Relaxed surfaces of SrYTiAlO6 (R3)

Miller indices refer to the conventional cell with roughly a = 5.4 Å, c = 13.2 Å. A slab's termination, or an adsorbate's site, needn't be the most stable one. Unless it was free, the lattice is the bulk crystal's, which may come from another functional.

A (02-21) slab (5 Al, 30 O, 5 Sr, 5 Ti and 5 Y atoms), relaxed in r2SCAN with the first 18 atoms held:
50
Lattice="5.3887 0 0 -2.6943 8.9157 0 0 0 26.7586" pbc="T T F"
O -1.536 5.929 11.342
Al 0 4.837 11.558
O 1.423 3.59 11.899
Sr 0 8.09 12.134
O 2.462 8 12.166
O 4.198 3.519 12.295
Ti 2.694 2.411 12.708
O 1.117 1.19 12.925
O 0.419 5.591 13.247
Y 2.694 5.818 13.311
O 3.853 1.064 13.639
Al 2.694 8.888 13.856
O -1.271 7.64 14.196
Sr 0 3.225 14.432
O 2.462 3.135 14.463
O 1.504 7.57 14.593
Ti 0 6.462 15.005
O -1.577 5.241 15.223
O 0.34 4.559 7.42
Ti -0.025 3.025 8.277
O 3.866 2 8.381
Y -0.006 6.267 8.771
O 3.222 6.316 8.808
O 1.345 2.038 8.982
O 1.099 8.245 9.311
Al 2.745 0.842 9.355
Sr 2.677 4.08 9.835
O -0.268 3.944 9.869
O -1.427 8.688 10.035
Ti 2.665 7.325 10.262
O 1.138 5.993 10.636
O 3.197 1.485 10.978
Y 0.06 1.665 11.071
O 0.406 0.702 15.592
Y 2.713 0.915 15.635
O 1.127 5.137 15.976
Al 2.721 4.013 16.176
O 4.152 2.72 16.496
O -0.297 7.466 16.6
O 1.615 2.63 16.862
Sr 2.6 7.195 16.875
Ti 0.087 1.601 17.449
O 3.881 0.418 17.782
O 3.106 4.778 17.842
Y -0.085 4.838 17.906
Al -0.057 8.133 18.238
O 1.25 0.299 18.365
O -0.047 2.82 18.902
Sr 2.783 2.532 18.962
O 0.357 6.646 18.993

A (02-21) slab (10 Al, 60 O, 10 Sr, 10 Ti and 10 Y atoms), relaxed in r2SCAN with the first 36 atoms held:
100
Lattice="5.3887 0 0 0 17.8314 0 0 0 26.9194" pbc="T T F"
O 3.853 5.929 11.502
O 1.158 14.844 11.502
Al 0 4.837 11.719
Al 2.694 13.753 11.719
O 1.423 3.59 12.059
O 4.117 12.505 12.059
O 2.462 8 12.327
Sr 0 8.09 12.295
O 5.156 16.916 12.327
Sr 2.694 17.006 12.295
O 4.198 3.519 12.456
O 1.504 12.435 12.456
Ti 2.694 2.411 12.869
Ti 0 11.327 12.869
O 1.117 1.19 13.086
O 3.812 10.106 13.086
O 0.419 5.591 13.408
O 3.113 14.507 13.408
Y 2.694 5.818 13.472
Y 0 14.733 13.472
O 3.853 1.064 13.8
O 1.158 9.979 13.8
Al 2.694 8.888 14.016
Al 0 17.804 14.016
O 4.117 7.64 14.357
O 1.423 16.556 14.357
O 2.462 3.135 14.624
Sr 0 3.225 14.593
Sr 2.694 12.141 14.593
O 5.156 12.051 14.624
O 1.504 7.57 14.754
O 4.198 16.486 14.754
Ti 0 6.462 15.166
Ti 2.694 15.377 15.166
O 3.812 5.241 15.384
O 1.117 14.157 15.384
O 0.397 4.67 7.65
O 2.962 13.512 7.632
Sr 0.096 17.644 7.721
O 2.655 17.332 7.823
O 3.925 2.025 8.305
Ti 5.381 3.106 8.428
O 1.102 10.962 8.496
Ti 2.622 11.963 8.466
O 0.385 15.355 8.825
Y 2.616 15.403 8.81
O 1.27 1.86 8.924
Y 5.375 6.419 8.938
O 3.213 6.278 8.976
O 3.988 10.935 9.161
Al 2.788 0.712 9.278
O 1.183 8.309 9.469
Al 0.052 9.783 9.508
O 4.321 17.585 9.838
Sr 5.312 13.038 9.92
Sr 2.658 4.029 10.007
O 5.129 3.809 10.079
O 4.047 8.599 10.134
O 2.381 12.785 10.091
O 1.523 17.367 10.189
Ti 2.688 7.31 10.418
Ti 0.037 16.204 10.552
O 3.786 14.982 10.742
O 1.107 5.99 10.758
O 3.082 1.596 11.029
O 0.488 10.409 11.135
Y 5.366 1.577 11.194
Y 2.735 10.606 11.242
O 0.472 0.793 15.702
O 3.107 9.626 15.748
Y 2.795 0.87 15.783
Y 0.02 9.816 15.793
O 1.156 5.175 16.137
O 3.825 14.039 16.127
Al 0.035 12.906 16.332
Al 2.739 4.032 16.458
O 4.018 2.623 16.674
O 1.483 11.658 16.654
O 2.354 16.328 16.74
O 5.108 7.475 16.765
Sr 2.628 7.206 17.036
O 4.328 11.535 17.025
Sr 5.271 15.985 17.133
Ti 0.09 1.445 17.393
O 1.262 2.879 17.355
Ti 2.792 10.517 17.609
O 3.923 0.276 17.751
O 3.291 4.948 17.929
O 1.194 9.366 17.932
O 0.403 13.673 18.012
Y 0.009 4.915 18.057
Y 2.605 13.732 18.055
O 1.161 0.216 18.356
Al 5.362 8.15 18.396
Al 2.626 17.062 18.364
O 3.963 9.218 18.528
O 0.493 6.688 19.13
Sr 0.087 11.436 19.141
O 2.66 11.734 19.064
O 3.054 15.567 19.109

A (11-20) slab (4 Al, 24 O, 4 Sr, 4 Ti and 4 Y atoms), relaxed in r2SCAN with the first 16 atoms held:
40
Lattice="5.3802 0 0 -0.0169 7.6148 0 0 0 25.9128" pbc="T T F"
O 5.259 7.598 11.433
Y 2.813 0.087 11.666
Al 5.357 1.89 11.666
Sr 2.672 3.801 11.666
Ti 5.354 5.701 11.666
O 5.317 3.74 12.084
O 1.476 1.569 12.783
O 3.738 5.968 12.824
O 4.084 1.666 13.089
O 1.152 5.802 13.17
O 2.577 3.791 14.127
Ti 2.672 1.894 14.36
Y 0.115 3.895 14.36
Al 2.659 5.698 14.36
Sr 5.354 7.608 14.36
O 2.619 7.547 14.779
O 4.431 2.077 7.984
O 1.086 5.61 7.966
O 2.572 3.782 8.833
Y 0.186 3.864 8.874
Sr 0.057 7.569 8.881
Ti 2.961 1.942 9.009
Al 2.517 5.665 9.066
O 2.743 7.571 9.108
O 4.223 5.421 9.954
O 1.086 2.09 10.096
O 3.827 1.955 10.595
O 1.534 5.666 10.586
O 0.996 2.119 15.362
O 4.185 5.41 15.38
O 1.432 5.524 15.916
O 3.787 1.97 15.988
Al 0.122 1.865 16.931
O 5.182 7.599 16.913
Y 2.671 0.014 17.007
Ti 5.056 5.609 16.994
Sr 2.558 3.707 17.317
O 5.277 3.724 17.328
O 1.586 1.592 17.947
O 3.572 5.851 18.007

A (01-15) slab (5 Al, 30 O, 5 Sr, 5 Ti and 5 Y atoms), relaxed in r2SCAN with the first 17 atoms held:
50
Lattice="5.3887 0 0 2.6943 8.931 0 0 0 26.7468" pbc="T T F"
Al 5.389 4.843 11.583
O 6.506 6.335 11.931
O 2.462 1.518 12.116
Sr 5.389 1.6 12.166
O 3.853 5.704 12.287
Ti 2.694 7.279 12.735
O 6.812 8.653 13.13
O 5.807 4.018 13.239
O 4.198 8.303 13.328
Y 2.694 4.113 13.454
Al 2.694 0.779 13.876
O 3.812 2.271 14.225
O 2.462 6.385 14.41
Sr 5.389 6.466 14.459
O 1.158 1.64 14.581
Ti 5.389 3.215 15.028
O 4.117 4.589 15.424
O 5.712 5.102 7.48
Ti 5.344 6.636 8.324
O 3.871 7.713 8.428
O 3.165 3.329 8.737
Y 5.343 3.452 8.921
O 6.726 7.606 8.992
Al 2.722 8.831 9.373
O 1.06 1.439 9.464
Sr 2.651 5.659 9.864
O 5.077 5.664 9.887
O 3.947 0.917 10.024
Ti 2.712 2.405 10.242
O 1.356 3.796 10.774
O 3.156 8.082 10.988
O 4.15 3.468 11.112
Y 5.443 8.266 11.118
Y 2.681 8.863 15.513
O 3.125 0.027 15.615
O 1.428 4.261 15.764
Al 2.71 5.669 16.191
O 3.872 7.173 16.505
O 5.08 2.172 16.607
Sr 2.648 2.391 16.825
O 6.662 6.681 16.831
Ti 5.413 8.063 17.475
Y 5.293 4.84 17.825
O 3.106 4.91 17.842
O 1.369 0.468 17.905
Al 5.384 1.525 18.245
O 4.121 0.266 18.27
O 5.194 6.858 18.9
Sr 2.72 7.101 18.924
O 5.654 3.058 18.977

A (10-14) slab (8 Al, 48 O, 8 Sr, 8 Ti and 8 Y atoms), relaxed in r2SCAN with the first 32 atoms held:
80
Lattice="7.6148 0 0 0 10.7774 0 0 0 26.1604" pbc="T T F"
O 7.517 0.419 11.628
O 3.761 5.156 11.579
O 7.517 5.807 11.628
O 3.761 10.545 11.579
Ti 1.864 0 11.669
Al 5.668 0 11.664
Sr 3.771 2.694 11.673
Ti 1.864 5.389 11.669
Al 5.668 5.389 11.664
Sr 3.771 8.083 11.673
Y 0.057 2.694 11.806
Y 0.057 8.083 11.806
O 5.936 3.853 12.744
O 5.936 9.241 12.744
O 1.962 1.504 12.848
O 1.962 6.893 12.848
O 1.633 4.117 13.08
O 1.633 9.506 13.08
O 5.344 1.117 13.162
O 5.344 6.506 13.162
O 7.563 2.462 14.269
O 3.704 3.113 14.319
O 7.563 7.85 14.269
O 3.704 8.502 14.319
Sr 7.572 0 14.364
Al 1.855 2.694 14.354
Ti 5.666 2.694 14.359
Sr 7.572 5.389 14.364
Al 1.855 8.083 14.354
Ti 5.666 8.083 14.359
Y 3.858 0 14.496
Y 3.858 5.389 14.496
O 5.514 1.076 7.874
O 4.988 6.689 7.942
O 2.032 4.317 7.961
O 2.806 9.239 8.215
O 0.031 7.926 8.533
O 0.008 2.595 8.78
Sr 0.078 5.3 8.812
Sr 7.609 0.053 8.857
Y 3.864 0.145 9.026
Ti 5.715 2.501 8.993
O 3.77 2.79 8.968
Al 1.864 2.863 9.011
Y 3.732 5.174 8.997
Ti 5.824 7.882 8.951
Al 1.74 8.196 9.068
O 1.999 1.149 9.832
O 2.194 6.655 9.835
O 5.562 9.592 9.759
O 5.726 4.309 9.925
O 5.596 1.468 10.483
O 1.578 3.839 10.516
O 5.687 7 10.495
O 1.393 9.218 10.474
O 2.124 1.153 15.349
O 5.74 4.285 15.34
O 5.701 9.685 15.344
O 2.112 6.524 15.355
O 5.541 1.563 15.813
O 5.364 6.852 15.766
O 1.583 9.175 15.841
O 1.538 3.82 15.919
O 7.443 0.315 16.949
O 3.798 5.184 16.942
Al 5.744 5.202 16.899
Ti 1.859 5.58 16.927
O 7.481 5.848 16.941
Y 7.567 2.556 16.999
Al 5.734 10.492 16.951
O 3.901 10.736 16.994
Ti 1.869 0.109 17.244
Sr 3.793 2.688 17.195
Sr 3.758 8.214 17.441
Y 0.261 8.238 17.47
O 6.003 3.733 17.888
O 1.741 1.745 18.048
O 5.956 9.062 17.975
O 1.911 6.788 18.191
O 1.721 9.58 18.425
